Relaxed surfaces of Ra9Sn4O17 (I-4)

Miller indices refer to the conventional cell with roughly a = 15.9 Å, c = 4.2 Å. A slab's termination, or an adsorbate's site, needn't be the most stable one. Unless it was free, the lattice is the bulk crystal's, which may come from another functional.

A (110) slab (34 O, 18 Ra and 8 Sn atoms), relaxed in r2SCAN with the first 22 atoms held:
60
Lattice="8.4077 0 0 2.1019 11.2908 0 0 0 27.2108" pbc="T T F"
O 2.105 2.408 11.913
Sn 4.205 2.45 11.89
O 6.309 2.408 11.913
Sn 8.409 2.45 11.89
O 4.239 4.494 12.266
O 8.443 4.494 12.266
Ra 4.204 7.271 12.892
Ra 8.408 7.271 12.892
O 2.099 9.216 13.243
O 6.303 9.216 13.243
Ra 2.102 0 13.605
Ra 6.306 0 13.605
O 4.201 2.075 13.968
O 8.405 2.075 13.968
Ra 2.102 4.02 14.319
Ra 6.306 4.02 14.319
O 2.137 6.797 14.945
O 6.341 6.797 14.945
Sn 2.103 8.841 15.321
Sn 6.307 8.841 15.321
O 4.207 8.883 15.297
O 8.411 8.883 15.297
Ra 8.408 8.208 8.734
O 8.415 5.806 8.829
Ra 4.203 8.241 8.928
O 2.213 9.988 9.138
O 6.197 9.995 9.136
Ra 2.112 0.811 9.582
Ra 6.298 0.784 9.59
O 4.219 2.69 9.846
O 8.397 2.685 9.883
Ra 6.463 4.748 10.134
Ra 1.945 4.758 10.142
O 6.205 7.58 10.75
O 2.21 7.579 10.757
O 8.407 9.6 11.148
Sn 2.105 9.609 11.178
Sn 6.304 9.607 11.176
O 4.207 9.665 11.199
O 4.23 0.358 11.559
O 8.387 0.356 11.563
O 6.333 10.935 15.648
O 2.081 10.933 15.652
O 2.102 1.626 16.011
Sn 4.203 1.681 16.033
Sn 8.411 1.684 16.035
O 6.309 1.691 16.062
O 4.103 3.711 16.455
O 8.516 3.711 16.46
Ra 4.364 6.535 17.067
Ra 8.254 6.541 17.078
O 6.318 8.605 17.328
O 2.089 8.601 17.364
Ra 4.197 10.48 17.629
Ra 8.418 10.506 17.62
O 4.094 1.302 18.073
O 8.518 1.297 18.074
Ra 2.104 3.05 18.282
O 6.304 5.485 18.381
Ra 6.306 3.083 18.477

A (110) slab (34 O, 18 Ra and 8 Sn atoms), relaxed in r2SCAN with the first 22 atoms held:
60
Lattice="4.2039 0 0 0 22.5816 0 0 0 27.2108" pbc="T T F"
Sn 0.001 2.45 11.89
O 2.105 2.408 11.913
O 0.003 13.699 11.913
Sn 2.103 13.741 11.89
O 0.035 4.494 12.266
O 2.137 15.785 12.266
Ra 0 7.271 12.892
Ra 2.102 18.562 12.892
O 2.099 9.216 13.243
O 4.201 20.506 13.243
Ra 2.102 0 13.605
Ra 0 11.291 13.605
O 4.201 2.075 13.968
O 2.099 13.366 13.968
Ra 2.102 4.02 14.319
Ra 0 15.311 14.319
O 2.137 6.797 14.945
O 0.035 18.088 14.945
Sn 2.103 8.841 15.321
O 0.003 8.883 15.297
Sn 0.001 20.132 15.321
O 2.105 20.174 15.297
O 2.102 17.103 8.738
Ra 2.101 19.452 8.738
Ra 4.202 8.294 8.865
O 2.102 9.883 9.113
O 0 21.423 9.159
Ra 2.104 0.675 9.556
Ra 0.001 12.192 9.571
O 4.203 2.917 9.872
O 2.103 13.809 9.871
Ra 4.202 16.141 9.931
Ra 2.102 4.643 10.327
O 2.105 7.513 10.685
O 0.004 18.921 10.784
O 0.001 9.561 11.127
Sn 2.102 9.598 11.19
Sn 0.001 20.906 11.155
O 2.103 20.997 11.212
O 0.003 0.42 11.527
O 2.104 11.592 11.593
O 2.104 10.99 15.618
O 0.003 22.161 15.684
O 2.103 1.584 15.998
Sn 2.102 12.983 16.021
Sn 0.001 1.676 16.056
O 0.001 13.021 16.083
O 0.004 3.661 16.427
O 2.105 15.069 16.526
Ra 2.102 17.938 16.884
Ra 4.202 6.44 17.279
O 2.103 8.773 17.34
O 4.203 19.664 17.339
Ra 0.001 10.389 17.639
Ra 2.104 21.906 17.655
O 0 1.159 18.052
O 2.102 12.698 18.098
Ra 4.202 14.287 18.346
Ra 2.101 3.129 18.473
O 2.102 5.479 18.473

A (110) slab (17 O, 9 Ra and 4 Sn atoms), relaxed in r2SCAN with the first 10 atoms held:
30
Lattice="4.2039 0 0 2.1019 11.2908 0 0 0 26.3677" pbc="T T F"
O 4.207 0.363 11.53
O 2.105 2.408 11.913
Sn 4.205 2.45 11.89
O 4.239 4.494 12.266
Ra 4.204 7.271 12.892
O 2.099 9.216 13.243
Ra 2.102 0 13.605
O 4.201 2.075 13.968
Ra 2.102 4.02 14.319
O 2.137 6.797 14.945
Ra 4.204 8.201 8.744
O 4.205 5.836 8.763
O 2.103 10.002 9.11
Ra 2.104 0.825 9.534
O 4.205 2.605 9.878
Ra 2.101 4.802 9.934
O 2.107 7.608 10.878
Sn 2.104 9.623 11.114
O 4.206 9.674 11.258
Sn 2.112 8.858 15.254
O 4.214 8.895 15.363
O 2.11 10.927 15.759
Sn 4.207 1.7 16.021
O 2.106 1.682 16.113
O 4.211 3.753 16.566
Ra 4.213 6.621 16.857
O 2.11 8.467 17.304
Ra 4.212 10.473 17.626
O 4.207 1.339 18.102
Ra 2.104 3.004 18.391

A (100) slab (34 O, 18 Ra and 8 Sn atoms), relaxed in r2SCAN with the first 42 atoms held:
60
Lattice="4.2039 0 0 0 15.9676 0 0 0 35.4032" pbc="T T F"
O 4.201 1.724 12.499
Ra 2.128 10.218 12.668
O 0.007 4.626 13.011
Sn 4.203 13.022 13.191
O 2.099 13.069 13.204
Ra 2.102 0 13.71
O 3.153 7.984 13.71
O 2.099 2.899 14.216
Sn 4.203 2.945 14.229
O 0.007 11.341 14.408
Ra 2.128 5.75 14.752
O 4.201 14.244 14.921
O 0.003 1.211 15.434
O 4.169 4.125 15.94
Ra 4.178 9.026 15.944
Ra 2.102 12.621 16.048
O 2.105 15.461 16.609
Sn 0.001 15.449 16.655
Ra 2.102 2.338 17.057
O 2.095 7.285 17.067
O 2.137 10.214 17.569
O 0.035 13.737 17.834
O 4.197 0.699 18.336
Ra 0 5.646 18.347
Sn 2.103 8.503 18.748
O 0.003 8.49 18.794
Ra 0 11.331 19.355
O 2.067 3.859 19.463
Ra 2.076 14.926 19.459
O 2.105 6.773 19.97
O 2.099 9.708 20.483
Ra 0.026 2.234 20.652
O 2.109 12.61 20.995
Sn 2.101 5.038 21.174
O 4.201 5.085 21.187
O 1.051 0 21.694
Ra 0 7.984 21.694
Sn 2.101 10.929 22.213
O 4.201 10.883 22.2
O 2.109 3.357 22.392
Ra 0.026 13.734 22.735
O 2.099 6.26 22.904
Ra 2.104 1.039 8.25
O 4.2 15.378 9.068
O 4.203 2.211 9.558
Ra 2.095 13.58 10.408
O 2.101 0.53 10.792
Sn 4.203 0.551 10.819
Ra 2.104 3.553 11.503
O 4.169 11.931 11.455
O 0.002 14.769 11.957
O 2.103 9.183 23.447
Ra 0.002 4.431 23.9
O 2.067 12.02 23.948
Sn 2.101 7.432 24.584
O 4.203 7.453 24.611
Ra 4.197 10.372 24.995
O 2.101 5.772 25.845
O 2.098 8.574 26.336
Ra 0.002 6.945 27.154

A (210) slab (51 O, 27 Ra and 12 Sn atoms), relaxed in r2SCAN:
90
Lattice="4.2039 0 0 0 35.7046 0 0 0 26.6238" pbc="T T F"
O 2.136 33.329 7.754
Sn 0.034 32.923 8.008
O 2.148 10.509 8.064
O 0.034 31.014 8.5
Ra 0.032 28.395 8.68
O 0.045 8.68 8.787
Sn 2.147 8.687 8.837
O 2.134 26.505 8.903
Ra 2.14 4.115 9.202
O 2.147 6.739 9.294
Ra 0.032 24.419 9.264
O 0.036 2.115 9.366
Ra 0.049 11.342 9.481
O 2.134 22.397 9.462
Ra 2.137 0.072 9.664
Ra 0.032 20.423 9.73
Ra 0.027 15.386 9.809
O 0.034 33.658 9.899
O 2.127 13.929 10.117
O 0.033 17.983 10.31
Ra 2.135 31.607 10.41
O 2.147 9.417 10.742
O 2.134 28.838 10.651
Sn 2.134 26.793 10.948
O 0.032 26.765 10.963
O 0.037 4.459 11.119
Ra 0.043 7.208 11.142
O 2.134 24.714 11.23
O 2.138 2.331 11.382
Sn 0.036 2.384 11.397
Sn 2.134 22.618 11.502
O 0.032 22.671 11.527
O 0.035 0.242 11.628
O 2.134 20.572 11.784
O 2.136 33.943 11.99
Ra 2.133 17.738 12.095
Sn 0.034 33.939 12.109
O 0.034 31.867 12.328
O 0.033 15.662 12.504
Ra 0.032 29.079 12.797
Ra 2.136 13.642 12.857
O 2.134 27.087 13.03
O 0.037 11.679 13.177
Ra 2.141 4.465 13.326
O 2.144 7.141 13.312
Ra 2.141 9.817 13.298
Ra 0.032 24.993 13.312
O 0.037 2.602 13.447
O 2.134 22.9 13.594
Ra 2.136 0.64 13.766
Ra 0.032 20.908 13.827
O 0.033 34.325 14.12
O 0.034 18.119 14.296
Sn 0.034 16.048 14.515
Ra 2.133 32.248 14.529
O 2.136 16.043 14.633
O 2.134 29.414 14.84
O 0.035 14.04 14.996
O 0.032 27.316 15.097
Sn 2.134 27.368 15.121
Sn 0.036 11.898 15.227
O 2.138 11.951 15.242
O 2.134 25.273 15.394
Ra 0.043 7.074 15.482
O 0.037 9.823 15.505
O 0.032 23.221 15.661
Sn 2.134 23.194 15.675
O 2.147 4.865 15.882
O 2.134 21.148 15.973
Ra 2.135 18.379 16.214
O 0.033 32.003 16.314
O 2.127 0.353 16.506
O 0.034 16.329 16.724
Ra 0.027 34.6 16.815
Ra 0.032 29.564 16.894
Ra 2.137 14.21 16.96
Ra 0.049 2.939 17.143
O 2.134 27.589 17.161
O 2.147 7.543 17.33
O 0.036 12.167 17.258
Ra 2.14 10.167 17.422
Ra 0.032 25.568 17.36
O 2.134 23.481 17.721
O 0.045 5.602 17.837
Sn 2.147 5.595 17.787
Ra 0.032 21.592 17.944
O 0.034 18.973 18.124
O 2.148 3.773 18.56
Sn 0.034 17.064 18.616
O 2.136 16.658 18.869
